Relaxed point defects in AgBO2 (Cc)

Each is one defect in a periodic cell, named by the atoms that it adds and removes. Nearby atoms may have rearranged, and its site needn't be the most stable one. Unless it was free, the lattice is the bulk crystal's, which may come from another functional.

Ag in place of one O atom (Ag19B18O35, charge -1), loosely relaxed in r2SCAN:
72
Lattice="7.173 -6.1548 -4.27 7.173 6.1548 -4.27 4.8355 -6.1548 8.76" pbc="T T T"
B 10.19 0.667 -5.858
O 13.232 -0.124 -5.255
O 10.508 1.855 -5.306
O 9.737 -0.404 -5.108
Ag 11.19 -3.287 -4.104
Ag 9.139 2.944 -4.073
B 13.397 -0.548 -3.905
B 7.484 5.588 -3.825
O 13.712 -1.813 -3.696
B 9.671 -0.615 -3.725
O 5.843 -1.835 -3.336
O 7.766 4.383 -3.318
O 9.898 -1.852 -3.249
O 7.122 -5.636 -3.02
O 5.236 0.444 -2.947
O 9.364 0.475 -2.926
Ag 13.125 -3.007 -2.119
Ag 4.588 -2.948 -2.043
Ag 8.595 -2.919 -1.84
Ag 6.666 3.312 -1.785
B 7.02 -5.571 -1.649
B 15.91 -5.504 -1.489
B 5.235 0.555 -1.546
B 9.469 0.68 -1.536
B 12.102 -5.734 -1.445
O 12.113 -4.452 -1.006
O 16.195 -4.262 -1.048
O 5.401 1.765 -0.999
O 9.809 1.877 -1.045
O 5.075 -0.598 -0.787
O 13.181 -0.431 -0.76
O 9.223 -0.437 -0.743
O 12.104 -6.786 -0.551
O 15.576 -6.547 -0.649
Ag 9.125 -8.137 -0.503
Ag 8.913 -5.443 -0.514
Ag 6.666 -3.639 -0.262
Ag 10.751 -3.22 0.023
Ag 14.929 -3.09 0.137
B 5.184 -0.872 0.582
B 9.239 -0.611 0.633
B 15.539 -6.703 0.731
B 11.792 -6.88 0.801
O 5.486 -2.135 0.953
O 9.696 -1.784 1.15
O 13.779 -1.676 1.172
O 15.91 -7.883 1.263
O 6.08 -5.69 1.305
O 12.009 -8.073 1.396
O 8.787 0.414 1.42
O 11.322 -5.765 1.477
O 15.119 -5.644 1.518
O 4.953 0.174 1.464
Ag 10.192 -9.065 2.032
Ag 4.021 -3.101 2.142
Ag 8.309 -3.113 2.083
Ag 12.448 -2.871 2.315
Ag 14.491 -8.999 2.395
B 6.404 -5.579 2.654
B 11.019 -5.514 2.818
O 7.075 -4.498 3.094
O 13.313 -10.504 3.336
O 11.212 -4.267 3.288
O 10.528 -6.535 3.599
O 12.367 -0.372 3.557
Ag 5.839 -3.272 4.332
Ag 11.944 -9.306 4.407
Ag 9.914 -3.161 4.539
B 6.111 -6.705 4.893
B 10.423 -6.751 4.973
O 5.687 -5.648 5.674
B 5.684 -5.485 7.061

B in place of one O atom (Ag18B19O35, charge +1), loosely relaxed in r2SCAN:
72
Lattice="7.173 -6.1548 -4.27 7.173 6.1548 -4.27 4.8355 -6.1548 8.76" pbc="T T T"
B 10.425 0.515 -5.854
O 10.899 1.656 -5.28
O 14.043 -0.509 -5.198
O 9.927 -0.515 -5.087
Ag 15.763 -3.145 -4.158
Ag 9.407 2.799 -4.249
Ag 7.185 -3.329 -4.125
Ag 11.292 -3.31 -4.12
B 7.625 5.315 -3.956
B 14.104 -0.588 -3.795
B 9.811 -0.696 -3.709
O 8.06 4.183 -3.387
O 5.926 -1.84 -3.296
O 6.953 -6.012 -3.228
O 9.965 -1.93 -3.19
O 14.51 -1.742 -3.242
O 11.376 -5.655 -2.956
O 5.137 0.4 -3.009
O 9.513 0.417 -2.93
Ag 4.828 -3.163 -2.124
Ag 13.199 -2.936 -2.082
Ag 6.793 3.075 -2.081
B 6.901 -5.706 -1.892
Ag 8.545 -2.557 -1.659
B 11.496 -5.494 -1.574
B 5.093 0.585 -1.627
B 9.543 0.638 -1.56
B 7.045 -4.038 -1.549
B 16.052 -5.497 -1.423
O 11.963 -4.325 -1.088
O 5.483 1.761 -1.098
O 9.885 1.837 -1.066
O 16.453 -4.331 -0.867
O 11.127 -6.542 -0.762
O 4.65 -0.458 -0.832
O 9.219 -0.421 -0.713
Ag 10.725 -3.15 0.119
Ag 15.049 -3.134 0.101
Ag 6.555 -2.823 0.067
B 11.225 -6.718 0.615
B 4.677 -0.549 0.556
B 15.569 -6.815 0.686
B 9.279 -0.535 0.684
O 13.759 -1.789 1
O 15.801 -8.061 1.141
O 11.653 -7.897 1.11
O 5.189 -1.651 1.149
O 6.599 -5.629 1.218
O 9.69 -1.705 1.216
O 10.873 -5.662 1.43
O 15.286 -5.754 1.529
O 8.907 0.536 1.456
Ag 3.88 -2.877 2.238
Ag 8.298 -2.908 2.243
Ag 10.411 -9.093 2.308
Ag 12.518 -2.984 2.263
Ag 14.499 -9.166 2.385
B 6.607 -5.458 2.608
B 10.915 -5.528 2.813
O 6.971 -4.261 3.113
O 13.283 -10.604 3.36
O 6.239 -6.519 3.411
O 11.349 -4.371 3.354
O 12.641 -0.6 3.453
O 10.497 -6.597 3.585
O 8.449 -0.419 3.585
Ag 5.685 -3.133 4.363
Ag 9.939 -3.257 4.48
B 6.242 -6.729 4.79
B 10.406 -6.788 4.953
O 5.883 -5.688 5.628
B 5.819 -5.617 7.017

B in place of one O atom (Ag18B19O35, charge -1), relaxed in r2SCAN:
72
Lattice="7.173 -6.1548 -4.27 7.173 6.1548 -4.27 4.8355 -6.1548 8.76" pbc="T T T"
B 10.097 0.618 -5.933
O 10.491 1.803 -5.442
O 13.892 -0.62 -5.123
O 9.696 -0.424 -5.115
Ag 9.179 3.054 -4.416
Ag 11.346 -3.231 -4.113
Ag 15.787 -3.195 -4.133
Ag 7.259 -3.223 -3.96
B 7.56 5.57 -3.835
B 14.045 -0.724 -3.74
B 9.765 -0.603 -3.73
O 8.024 4.404 -3.344
O 14.459 -1.881 -3.187
O 10.063 -1.811 -3.233
O 5.977 -1.709 -3.194
O 7.052 -5.766 -2.996
O 11.696 -5.679 -2.883
O 9.489 0.482 -2.905
Ag 4.608 -2.962 -2.128
Ag 6.771 3.205 -2.119
Ag 13.17 -3.018 -1.978
B 5.077 0.693 -1.665
B 7.178 -5.696 -1.596
B 11.844 -5.614 -1.493
Ag 8.777 -2.486 -1.533
B 9.618 0.664 -1.532
B 16.021 -5.481 -1.427
O 5.515 1.848 -1.128
B 7.905 -4.359 -0.967
O 9.981 1.866 -1.04
O 12.168 -4.467 -0.883
O 16.33 -4.295 -0.859
O 4.574 -0.319 -0.873
O 11.627 -6.776 -0.739
O 9.377 -0.39 -0.678
Ag 9.877 -4.523 -0.194
Ag 6.492 -3.017 -0.166
Ag 14.893 -3.15 0.199
B 4.739 -0.556 0.492
B 11.506 -6.943 0.637
B 15.45 -6.748 0.673
B 9.494 -0.54 0.733
O 5.118 -1.778 0.889
O 13.712 -1.697 1.148
O 11.866 -8.106 1.2
O 15.857 -7.912 1.212
O 10.015 -1.648 1.24
O 6.611 -5.757 1.281
O 10.972 -5.896 1.378
O 14.927 -5.73 1.448
O 9 0.533 1.469
Ag 8.479 -3.038 1.868
Ag 3.926 -2.957 2.1
Ag 12.099 -2.806 2.071
Ag 10.472 -9.152 2.403
Ag 14.516 -9.044 2.407
B 6.701 -5.504 2.647
B 10.827 -5.597 2.746
O 7.215 -4.326 3.055
O 11.035 -4.344 3.147
O 13.324 -10.469 3.408
O 6.242 -6.472 3.517
O 10.465 -6.632 3.582
O 8.376 -0.398 3.571
O 12.426 -0.36 3.553
Ag 5.889 -3.226 4.27
Ag 9.812 -3.175 4.415
B 6.217 -6.658 4.898
B 10.41 -6.73 4.975
O 5.847 -5.585 5.7
O 9.953 -5.646 5.709
B 5.757 -5.459 7.089

B in place of one O atom (Ag18B19O35, charge -2, atomic moments summing to 0.6 μB), relaxed in r2SCAN:
72
Lattice="7.173 -6.1548 -4.27 7.173 6.1548 -4.27 4.8355 -6.1548 8.76" pbc="T T T"
O 13.787 0.135 -7.319
B 10.218 0.563 -5.769
O 10.589 1.744 -5.244
O 13.591 -0.54 -5.073
O 9.869 -0.503 -4.955
Ag 9.221 3.071 -4.405
Ag 11.448 -3.241 -4.202
Ag 15.828 -3.003 -4.118
B 7.387 5.519 -3.885
B 13.882 -0.571 -3.711
B 10.008 -0.641 -3.561
O 7.992 4.408 -3.399
Ag 7.235 -3.334 -3.163
O 14.595 -1.588 -3.17
O 10.497 -1.769 -3.044
O 9.582 0.42 -2.775
Ag 13.375 -2.993 -2.167
Ag 6.757 3.175 -2.203
Ag 4.517 -2.99 -2.123
B 5.205 0.589 -1.781
B 6.957 -5.786 -1.698
B 12.053 -5.631 -1.63
B 9.662 0.651 -1.407
B 15.95 -5.433 -1.342
B 7.945 -4.491 -1.333
Ag 9.176 -2.654 -1.338
O 5.51 1.791 -1.252
O 12.446 -4.485 -1.105
O 4.816 -0.473 -0.988
O 9.929 1.901 -0.966
O 11.783 -6.752 -0.813
O 16.183 -4.21 -0.843
O 15.555 -6.523 -0.585
O 9.469 -0.407 -0.546
Ag 6.593 -3.151 -0.338
Ag 9.601 -5.085 -0.175
Ag 14.805 -3.004 0.223
B 4.895 -0.694 0.396
B 11.686 -6.872 0.574
B 15.431 -6.773 0.772
O 5.182 -1.941 0.804
B 9.529 -0.525 0.877
O 11.939 -8.043 1.164
O 15.676 -8.02 1.229
O 6.237 -5.703 1.339
O 11.259 -5.739 1.272
O 13.784 -1.464 1.257
O 4.689 0.363 1.256
O 10.079 -1.596 1.421
O 15.024 -5.749 1.612
Ag 8.573 -3.232 1.617
O 8.94 0.531 1.556
Ag 3.963 -3.016 2.116
Ag 12.198 -2.693 2.051
Ag 10.491 -9.059 2.505
Ag 14.255 -8.944 2.595
B 10.927 -5.46 2.618
B 6.528 -5.462 2.684
O 7.228 -4.369 3.04
O 11.046 -4.205 3.053
O 10.471 -6.51 3.364
O 12.791 -10.255 3.451
O 12.363 -0.309 3.544
O 6.042 -6.377 3.593
Ag 5.972 -3.175 4.247
Ag 9.709 -3.153 4.33
B 10.29 -6.794 4.723
O 10.295 -8.087 5.023
B 6.121 -6.499 4.976
O 10.134 -5.729 5.602
O 5.684 -5.426 5.745
B 5.499 -5.3 7.133
